Relaxed crystal structures

Ba4Sn2Bi5 (P2/m), relaxed in r2SCAN:
{"group": "P2/m", "cell": {"a": 8.367, "b": 5.162, "c": 9.8, "beta": 94.89}, "sites": [["Ba", "2m", 0.255, 0, 0.5989], ["Ba", "2m", 0.2713, 0, 0.1206], ["Sn", "2n", 0.4133, 0.5, 0.3679], ["Bi", "1b", 0, 0.5, 0], ["Bi", "2n", 0.0452, 0.5, 0.3363], ["Bi", "2n", 0.3587, 0.5, 0.8656]]}

ScAuAl2 (Cmcm), relaxed in r2SCAN:
{"group": "Cmcm", "cell": {"a": 4.255, "b": 9.955, "c": 6.726}, "sites": [["Sc", "4c", 0, 0.0742, 0.25], ["Au", "4c", 0, 0.7904, 0.25], ["Al", "8f", 0, 0.3709, 0.0502]]}

Y2AuSi3 (Fmmm), relaxed in r2SCAN:
{"group": "Fmmm", "cell": {"a": 8.143, "b": 8.267, "c": 14.129}, "sites": [["Y", "8f", 0.25, 0.25, 0.25], ["Y", "8h", 0, 0.2433, 0], ["Au", "8i", 0, 0, 0.3331], ["Si", "8i", 0, 0, 0.1639], ["Si", "16n", 0.247, 0, 0.082]]}

Y2AuSi3 (Fddd), relaxed in r2SCAN:
{"group": "Fddd", "origin": 2, "cell": {"a": 8.156, "b": 14.095, "c": 16.557}, "sites": [["Y", "16g", 0.125, 0.125, 0.0034], ["Y", "16g", 0.125, 0.125, 0.4997], ["Au", "16f", 0.125, 0.4586, 0.125], ["Si", "16f", 0.125, 0.2893, 0.125], ["Si", "32h", 0.3711, 0.2073, 0.1258]]}

Hf5Sn3O (P63/mcm), relaxed in r2SCAN:
{"group": "P6_3/mcm", "cell": {"a": 8.35, "c": 5.674}, "sites": [["Hf", "4d", "1/3", "2/3", 0], ["Hf", "6g", 0.234, 0, 0.25], ["Sn", "6g", 0.5995, 0, 0.25], ["O", "2b", 0, 0, 0]]}

Ti5Sn3O (P63/mcm), relaxed in PBEsol:
{"group": "P6_3/mcm", "cell": {"a": 7.944, "c": 5.35}, "sites": [["Ti", "4d", "1/3", "2/3", 0], ["Ti", "6g", 0.2193, 0, 0.25], ["Sn", "6g", 0.5964, 0, 0.25], ["O", "2b", 0, 0, 0]]}

Ba4Sn2Bi5 (I4/mmm), relaxed in r2SCAN:
{"group": "I4/mmm", "cell": {"a": 4.54, "c": 43.189}, "sites": [["Ba", "4e", 0, 0, 0.4529], ["Ba", "4e", 0, 0, 0.1821], ["Sn", "4d", 0, 0.5, 0.25], ["Bi", "8g", 0, 0.5, 0.1157], ["Bi", "2a", 0, 0, 0]]}

Hf4PdCu (P4/mmm), relaxed in r2SCAN:
{"group": "P4/mmm", "cell": {"a": 3.198, "c": 11.096}, "sites": [["Hf", "2h", 0.5, 0.5, 0.16], ["Hf", "2g", 0, 0, 0.3452], ["Pd", "1a", 0, 0, 0], ["Cu", "1d", 0.5, 0.5, 0.5]]}
